Relaxed structures: I41/amd ScVO4(101) on R-3m NaLuS2(10-14)

3 cells of ScVO4(101) on 3 of NaLuS2(10-14), with [10-1] along [3-2-1-1]; the film is strained by +4.1% and −4.9% in the plane and +1.4% along its normal. The learned potential PET-MAD placed the film on the substrate, for up to three pairs of terminations. DFT then relaxed up to 6 Å on each side of the interface, with the rest of the substrate held and the rest of the film rigid, and the same atoms of each slab alone.

The interface (21 Lu, 21 Na, 96 O, 42 S, 24 Sc and 24 V atoms), relaxed in r2SCAN+rVV10:
228
Lattice="3.8648 7.9165 0 -7.7297 7.9165 0 0 0 50.4" pbc="T T F"
S -5.793 6.633 7.085
S -1.929 6.633 7.085
S 1.936 6.633 7.085
Na -3.861 4.527 7.202
Na 0.004 4.527 7.202
Na -3.861 12.443 7.202
S -1.93 2.329 7.313
S -5.795 10.246 7.313
S -1.93 10.246 7.313
Lu 0.002 0.44 7.413
Lu -3.863 8.357 7.413
Lu 0.002 8.357 7.413
S 0.001 0.579 9.982
Lu -1.932 2.466 9.985
Na -5.797 6.378 9.966
Na -1.932 6.378 9.966
Na 1.932 6.379 9.966
S -3.863 8.496 9.982
S 0.001 8.496 9.982
Lu -5.797 10.383 9.985
Lu -1.932 10.383 9.985
S -3.864 4.301 10.082
S 0 4.301 10.082
S -3.864 12.217 10.082
S -1.932 2.478 12.68
S -5.797 10.394 12.68
S -1.932 10.394 12.68
Na 0 0.369 12.769
Lu -3.865 4.328 12.769
Lu 0 4.328 12.769
Na -3.865 8.286 12.769
Na 0 8.286 12.769
Lu -3.865 12.244 12.769
S -5.797 6.177 12.857
S -1.932 6.177 12.857
S 1.932 6.177 12.857
S -3.865 4.365 15.445
S 0 4.365 15.445
S -3.865 12.281 15.445
Na -1.932 2.256 15.533
Lu -5.797 6.214 15.533
Lu -1.932 6.214 15.533
Lu 1.932 6.214 15.533
Na -5.797 10.173 15.533
Na -1.932 10.173 15.533
S 0 0.148 15.621
S -3.865 8.064 15.621
S 0 8.064 15.621
S -5.797 6.252 18.209
S -1.932 6.252 18.209
S 1.932 6.252 18.209
Lu 0 0.185 18.298
Na -3.865 4.143 18.298
Na 0 4.143 18.298
Lu -3.865 8.101 18.298
Lu 0 8.101 18.298
Na -3.865 12.059 18.298
S -1.932 2.034 18.386
S -5.797 9.951 18.386
S -1.932 9.951 18.386
S 0.002 0.19 20.942
Na 1.913 5.981 20.922
S -3.869 8.118 20.995
S 0 8.148 20.958
Lu -5.805 9.949 21.044
Lu -1.923 2.061 21.072
S -0.021 3.886 21.107
Na -5.763 5.976 21.117
Na -1.94 6.036 21.124
Lu -1.937 9.981 21.122
S -3.872 11.801 21.154
S 0.024 11.811 21.323
S 1.893 5.803 23.576
Na -3.854 15.559 23.637
Na 0.162 7.961 23.699
S -5.889 9.933 23.72
S -1.786 2.08 23.804
Lu 0.042 4.05 23.759
S -1.988 10.037 23.791
Lu -4.051 11.887 23.809
S -1.857 5.86 24.067
Na -3.869 7.947 24.114
Lu 0.022 11.799 24.057
S -1.963 13.538 24.229
O 0.61 3.608 25.96
O -4.423 12.494 26.033
O -0.42 11.435 26.218
Sc 0.132 1.665 26.336
O 0.77 6.203 26.444
Sc -1.256 6.873 26.445
O -3.239 7.511 26.467
Sc -2.357 12.28 26.547
O -5.734 8.722 26.621
V 1.655 4.808 26.697
O -1.863 2.163 26.752
O 3.272 7.638 26.834
O -0.353 8.714 26.755
O -1.949 4.969 27.01
O -3.138 10.329 26.961
V 0.404 10.167 27.16
V -4.705 7.586 27.313
O -5.46 6.048 27.384
O 1.663 4.531 28.386
O 0.118 1.565 28.489
V 3.231 7.888 28.485
V -1.883 5.238 28.64
O -1.199 6.833 28.588
V -3.199 10.506 28.613
O -2.503 12.082 28.68
O 0.36 10.236 28.919
O -4.537 7.703 29.043
O 1.7 7.672 29.283
O -3.596 14.66 29.347
O -0.957 4.064 29.415
O -3.431 5.082 29.401
O -2.243 9.362 29.403
O -4.731 10.356 29.405
Sc -5.455 5.779 29.624
Sc 0.953 3.046 29.711
Sc -0.365 8.375 29.701
Sc -2.882 3.45 30.759
Sc 2.35 6.16 30.801
Sc -4.121 8.739 30.812
O 0.231 6.706 31.116
O -6.225 9.337 31.127
O -1.062 11.971 31.136
O -0.963 2.416 31.193
O -2.243 7.713 31.208
O -3.556 12.994 31.216
O 1.44 4.23 31.359
O -5.048 6.81 31.404
O 0.141 9.448 31.396
V 0.015 1.296 31.948
O -2.001 5.053 31.872
V -1.273 6.574 31.948
O 3.152 7.692 31.872
O -3.289 10.33 31.872
V -2.562 11.851 31.948
V 1.478 4.336 33.121
V -4.963 6.974 33.121
V 0.19 9.613 33.121
O -2.946 3.218 33.196
O 2.207 5.857 33.196
O -4.234 8.495 33.196
O 0.098 1.463 33.669
O -1.19 6.741 33.669
O -2.478 12.018 33.669
O -4.017 5.837 33.912
O 1.136 8.476 33.912
O -5.305 11.114 33.912
O -0.014 4.195 33.957
O -6.456 6.833 33.957
O -1.303 9.472 33.957
Sc -2.102 4.807 34.263
Sc 3.051 7.446 34.263
Sc -3.39 10.084 34.263
Sc 0.573 2.548 35.406
Sc -0.716 7.825 35.406
Sc -2.004 13.103 35.406
O -1.516 3.157 35.715
O -2.804 8.435 35.715
O -4.093 13.712 35.715
O -3.956 4.154 35.758
O 1.197 6.793 35.758
O -5.245 9.431 35.758
O -0.341 0.611 36.003
O -1.629 5.888 36.003
O -2.917 11.166 36.003
O 1.416 4.136 36.474
V 2.144 5.657 36.55
O -5.025 6.775 36.474
V -4.297 8.296 36.55
O 0.128 9.414 36.474
V 0.856 10.934 36.55
V -0.258 0.78 37.723
V -1.546 6.058 37.723
V -2.834 11.335 37.723
O 0.471 2.301 37.798
O -0.817 7.579 37.798
O -2.105 12.856 37.798
O -2.926 3.185 38.271
O 2.227 5.824 38.271
O -4.214 8.463 38.271
O -0.495 4.961 38.394
O -6.936 7.6 38.394
O -1.783 10.239 38.394
O -3.058 5.897 38.561
O 2.095 8.536 38.561
O -4.347 11.175 38.561
Sc 1.337 3.915 38.819
Sc -5.104 6.554 38.819
Sc 0.049 9.193 38.819
Sc -2.74 4.236 40.067
Sc 2.413 6.875 40.067
Sc -4.028 9.514 40.067
O -0.85 3.292 40.305
O -4.719 4.94 40.254
O 0.434 7.578 40.254
O -2.138 8.569 40.305
O -6.007 10.217 40.254
O -3.426 13.847 40.305
O 1.559 4.954 40.746
O -4.882 7.593 40.746
O 0.271 10.232 40.746
O -0.503 0.585 41.005
V 0.176 2.193 41.024
O -1.791 5.863 41.005
V -1.113 7.47 41.024
O -3.08 11.14 41.005
V -2.401 12.748 41.024
O -2.809 4.005 42.542
V 1.637 5.084 42.5
O 2.344 6.644 42.542
V -4.804 7.722 42.5
O -4.098 9.283 42.542
V 0.349 10.361 42.5
O 0.221 2.349 42.681
O -1.067 7.626 42.681
O -2.355 12.904 42.681
Sc -1.867 5.71 43.021
Sc 3.286 8.349 43.021
Sc -3.155 10.988 43.021
O -3.71 6.665 43.246
O 1.443 9.304 43.246
O -4.998 11.943 43.246
O 0.113 5.142 43.259
O -6.328 7.78 43.259
O -1.175 10.419 43.259

The strained slab of I41/amd ScVO4(101) alone (96 O, 24 Sc and 24 V atoms), relaxed in r2SCAN+rVV10:
144
Lattice="3.8648 7.9165 0 -7.7297 7.9165 0 0 0 30.24" pbc="T T F"
O -1.65 2.215 6.716
O 0.89 5.977 6.727
O -2.939 7.492 6.716
O -5.552 8.617 6.727
O -0.398 11.256 6.727
O -4.227 12.769 6.716
Sc 0.327 1.639 6.937
Sc -0.962 6.916 6.936
Sc -2.25 12.194 6.936
O -1.752 5.006 7.27
O 3.4 7.646 7.27
O -3.041 10.284 7.27
O 1.257 3.351 7.423
O -5.185 5.99 7.421
O -0.031 8.629 7.419
V 1.975 4.908 7.469
V -4.467 7.547 7.469
V 0.687 10.186 7.469
V -1.719 5.165 8.928
V 3.434 7.804 8.929
V -3.007 10.443 8.928
O 0.25 1.494 8.957
O -1.037 6.772 8.957
O -2.326 12.05 8.957
O 2.051 5.033 9.223
O -4.391 7.671 9.223
O 0.762 10.309 9.222
O -0.708 4.061 9.659
O -3.266 5.048 9.694
O 1.887 7.687 9.694
O -1.996 9.339 9.658
O -4.554 10.326 9.694
O -3.284 14.617 9.659
Sc 1.2 3.116 9.896
Sc -5.242 5.755 9.897
Sc -0.088 8.393 9.898
Sc -2.86 3.438 11.128
Sc 2.293 6.077 11.129
Sc -4.149 8.716 11.129
O 0.237 6.732 11.398
O -6.204 9.371 11.398
O -1.051 12.01 11.398
O -1.025 2.393 11.561
O -2.313 7.671 11.56
O -3.601 12.948 11.56
O 1.407 4.174 11.676
O -5.034 6.813 11.676
O 0.118 9.452 11.676
V 0.016 1.29 12.235
O -2 5.046 12.159
V -1.273 6.567 12.235
O 3.153 7.685 12.159
O -3.289 10.324 12.159
V -2.561 11.845 12.235
V 1.479 4.329 13.408
V -4.963 6.968 13.408
V 0.191 9.607 13.408
O -2.945 3.211 13.483
O 2.208 5.85 13.483
O -4.234 8.489 13.483
O 0.099 1.456 13.955
O -1.189 6.734 13.955
O -2.478 12.012 13.955
O -0.014 4.188 14.244
O -4.016 5.83 14.198
O -6.455 6.827 14.244
O 1.137 8.469 14.198
O -1.302 9.466 14.244
O -5.305 11.108 14.198
Sc -2.102 4.8 14.55
Sc 3.052 7.439 14.55
Sc -3.39 10.078 14.55
Sc 0.573 2.541 15.693
Sc -0.715 7.819 15.693
Sc -2.003 13.096 15.693
O -1.515 3.15 16.002
O -3.956 4.147 16.044
O 1.197 6.786 16.044
O -2.804 8.428 16.002
O -5.244 9.425 16.044
O -4.092 13.706 16.002
O -0.34 0.604 16.29
O -1.628 5.882 16.29
O -2.917 11.159 16.29
O 1.417 4.129 16.76
V 2.145 5.65 16.836
O -5.024 6.768 16.76
V -4.297 8.289 16.836
O 0.129 9.407 16.76
V 0.856 10.928 16.836
V -0.257 0.773 18.01
V -1.545 6.051 18.01
V -2.834 11.329 18.01
O 0.472 2.294 18.084
O -0.817 7.572 18.084
O -2.105 12.85 18.084
O -2.925 3.178 18.557
O 2.228 5.817 18.557
O -4.213 8.456 18.557
O -0.494 4.954 18.68
O -6.935 7.593 18.68
O -1.782 10.232 18.68
O -3.058 5.891 18.847
O 2.095 8.53 18.847
O -4.346 11.169 18.847
Sc 1.338 3.909 19.105
Sc -5.104 6.548 19.105
Sc 0.049 9.187 19.105
Sc -2.739 4.23 20.353
Sc 2.414 6.869 20.353
Sc -4.028 9.508 20.353
O -4.718 4.933 20.541
O 0.435 7.572 20.541
O -6.007 10.211 20.541
O -0.849 3.285 20.592
O -2.137 8.563 20.592
O -3.426 13.841 20.592
O 1.56 4.947 21.032
O -4.882 7.586 21.032
O 0.271 10.225 21.032
O -0.502 0.579 21.291
V 0.176 2.186 21.311
O -1.791 5.856 21.291
V -1.112 7.464 21.311
O -3.079 11.134 21.291
V -2.4 12.742 21.311
O -2.809 3.999 22.828
V 1.637 5.077 22.787
O 2.344 6.638 22.828
V -4.804 7.716 22.787
O -4.097 9.276 22.828
V 0.349 10.355 22.787
O 0.222 2.342 22.967
O -1.066 7.62 22.967
O -2.355 12.898 22.967
Sc -1.866 5.704 23.307
Sc 3.287 8.343 23.307
Sc -3.154 10.982 23.307
O 0.114 5.135 23.545
O -3.709 6.659 23.533
O -6.327 7.774 23.545
O 1.444 9.298 23.533
O -1.174 10.413 23.545
O -4.998 11.936 23.533
